Relaxed structures from a DFT study of a free-standing (112) film of 3 cation layers cut from tetragonal (P42/nmc) ZrO2; indexed on a 3.6 × 3.6 × 5.2 Å cell, bare

They can include metastable forms, forms that only their symmetry keeps from distorting, and reference structures, such as a clean host or a free molecule. Many lattices were held, and may come from another functional. Learned potentials proposed many of the starting structures, and made any amorphous part.

A film (12 O and 6 Zr atoms), relaxed in r2SCAN+rVV10:
18
Lattice="5.0837 0 0 0 7.2749 0 0 0 19.3" pbc="T T F"
O 1.841 5.692 7.01
O 4.255 2.867 7.442
O 1.76 1.929 7.868
Zr 2.779 4.085 7.931
Zr 2.477 7.237 8.022
O 3.931 5.798 8.36
Zr 0.16 2.27 9.092
O 1.276 4.146 9.404
O 1.29 7.065 9.627
O 3.794 0.811 9.673
O 3.809 3.729 9.897
Zr 4.924 5.605 10.208
O 1.153 2.078 10.941
Zr 2.606 0.639 11.278
Zr 2.305 3.792 11.37
O 3.324 5.947 11.431
O 0.83 5.009 11.859
O 3.243 2.184 12.29

A film (12 O and 6 Zr atoms), relaxed in r2SCAN+rVV10 with its symmetry held:
18
Lattice="5.0837 0 0 0 7.2749 0 0 0 18.4" pbc="T T F"
O 1.69 1.978 6.995
O 3.394 5.615 6.995
Zr 2.378 0.161 7.497
O 4.137 2.446 7.52
Zr 2.706 3.799 7.497
O 0.947 6.083 7.52
O 3.771 0.211 9.048
O 1.312 3.848 9.048
Zr 0.061 2.201 9.2
Zr 5.023 5.838 9.2
O 1.312 0.553 9.352
O 3.771 4.191 9.352
Zr 2.706 0.603 10.903
O 4.137 1.956 10.88
Zr 2.378 4.24 10.903
O 0.947 5.593 10.88
O 1.69 2.424 11.405
O 3.394 6.061 11.405
